Relaxed surfaces of SnPd5Au4 (Cmmm)

Miller indices refer to the conventional cell with roughly a = 4.1 Å, b = 19.4 Å, c = 4.1 Å. A slab's termination, or an adsorbate's site, needn't be the most stable one. Unless it was free, the lattice is the bulk crystal's, which may come from another functional.

A (010) slab (8 Au, 10 Pd and 2 Sn atoms), relaxed in r2SCAN:
20
Lattice="4.0953 0 0 0 4.1141 0 0 0 31.6679" pbc="T T F"
Au 0 0 7.165
Au 2.048 2.057 7.19
Pd 2.048 0 9.12
Pd 0 2.057 9.118
Sn 0 0 10.966
Pd 2.048 2.057 10.996
Pd 2.048 0 12.844
Pd 0 2.057 12.86
Au 0 0 14.812
Au 2.048 2.057 14.797
Au 2.048 0 16.871
Au 0 2.057 16.856
Pd 0 0 18.808
Pd 2.048 2.057 18.824
Pd 2.048 0 20.672
Sn 0 2.057 20.701
Pd 0 0 22.549
Pd 2.048 2.057 22.548
Au 2.048 0 24.478
Au 0 2.057 24.503

A (151) slab (20 Au, 25 Pd and 5 Sn atoms), relaxed in r2SCAN:
50
Lattice="5.805 0 0 -1.4844 12.1276 0 0 0 23.6748" pbc="T T F"
Au -0.001 3.065 7.138
Au 2.912 3.081 7.129
Pd 1.477 0.634 7.212
Pd 4.342 0.62 7.197
Au 1.452 5.571 7.197
Au 4.359 5.564 7.182
Sn 1.438 10.372 7.247
Pd 4.341 10.384 7.231
Pd -0.002 7.993 7.26
Pd 2.908 7.982 7.263
Au 0.015 1.332 9.482
Au 2.915 1.345 9.497
Au 1.457 3.845 9.548
Pd 1.449 8.65 9.514
Sn 4.353 8.654 9.502
Pd -0.018 11.019 9.493
Pd 2.895 11.031 9.49
Au 4.363 3.858 9.564
Pd 0.002 6.274 9.559
Pd 2.913 6.28 9.56
Sn 1.458 6.918 11.837
Pd 4.36 6.918 11.837
Pd 0.004 9.289 11.789
Pd 2.904 9.282 11.782
Au 1.445 11.711 11.797
Au 4.347 11.731 11.825
Au 1.47 2.124 11.878
Au 4.374 2.105 11.85
Pd 2.912 4.547 11.886
Pd 0.012 4.554 11.893
Pd 0.003 7.556 14.115
Pd 2.914 7.562 14.115
Au 1.458 9.99 14.127
Au 4.358 9.978 14.111
Au 1.485 0.363 14.177
Au 4.385 0.376 14.193
Pd 0.02 2.805 14.184
Pd 2.934 2.817 14.182
Pd 1.467 5.185 14.161
Sn 4.368 5.182 14.172
Sn 1.478 3.463 16.427
Pd 4.38 3.451 16.444
Pd 2.917 5.843 16.414
Pd 0.007 5.853 16.411
Pd 0.058 1.088 16.477
Pd 2.923 1.074 16.463
Au 1.463 8.265 16.478
Au 4.362 8.272 16.493
Au 0.004 10.754 16.546
Au 2.917 10.771 16.537

A (131) slab (32 Au, 40 Pd and 8 Sn atoms), relaxed in r2SCAN:
80
Lattice="5.805 0 0 2.8627 21.2962 0 0 0 24.875" pbc="T T F"
Pd 5.762 21.156 7.311
Sn 2.876 21.12 7.352
Pd 2.933 8.18 7.845
Pd 5.788 8.194 7.846
Pd 4.34 18.852 7.803
Pd 7.228 18.863 7.795
Au 1.463 5.874 8.212
Au 4.36 5.856 8.185
Au 2.886 16.539 8.249
Au 5.793 16.516 8.233
Au 2.914 3.475 8.61
Au 5.811 3.5 8.631
Au 4.346 14.143 8.677
Au 7.245 14.13 8.68
Pd 1.45 1.183 9.219
Pd 4.371 1.169 9.214
Pd 2.912 11.816 9.242
Pd 5.788 11.8 9.234
Pd 1.459 9.511 9.723
Sn 4.357 9.517 9.68
Pd 2.878 20.101 9.839
Sn 5.785 20.091 9.828
Pd 5.822 7.145 10.365
Pd 2.912 7.156 10.37
Pd 4.334 17.792 10.404
Pd 7.241 17.788 10.402
Au 1.467 4.755 10.876
Au 4.367 4.781 10.884
Au 2.888 15.42 10.921
Au 5.795 15.442 10.922
Au 5.817 2.31 11.341
Au 7.252 12.961 11.341
Au 2.916 2.323 11.357
Au 4.352 12.976 11.352
Pd 2.915 10.565 11.819
Pd 5.803 10.574 11.816
Pd 4.327 21.225 11.877
Pd 7.234 21.233 11.878
Sn 1.46 8.299 12.375
Pd 4.367 8.274 12.41
Sn 2.887 18.899 12.5
Pd 5.785 18.923 12.465
Pd 2.918 5.965 12.998
Pd 5.825 5.972 12.998
Pd 4.349 16.624 13.059
Pd 7.237 16.632 13.056
Au 1.472 3.591 13.534
Au 4.374 3.578 13.519
Au 2.9 14.237 13.534
Au 5.8 14.221 13.523
Au 2.922 1.12 13.991
Au 5.823 1.146 13.999
Au 4.357 11.755 13.953
Au 7.264 11.778 13.954
Pd 2.911 9.41 14.473
Pd 5.818 9.406 14.471
Pd 7.24 20.042 14.505
Pd 4.33 20.053 14.511
Pd 1.469 7.096 15.036
Sn 4.368 7.106 15.047
Pd 2.888 17.687 15.152
Sn 5.795 17.68 15.195
Pd 4.364 15.398 15.641
Pd 7.24 15.381 15.633
Pd 2.919 4.732 15.661
Pd 5.84 4.718 15.656
Au 1.478 2.401 16.244
Au 2.907 13.067 16.195
Au 5.806 13.055 16.198
Au 4.375 2.427 16.265
Au 1.461 10.658 16.626
Au 4.359 10.681 16.642
Au 0.022 0.027 16.664
Au 2.929 0.045 16.69
Pd 4.364 19.003 17.029
Pd 7.219 19.017 17.03
Pd 2.924 8.334 17.08
Pd 5.813 8.345 17.072
Sn 1.471 6.078 17.523
Pd 4.39 6.041 17.564
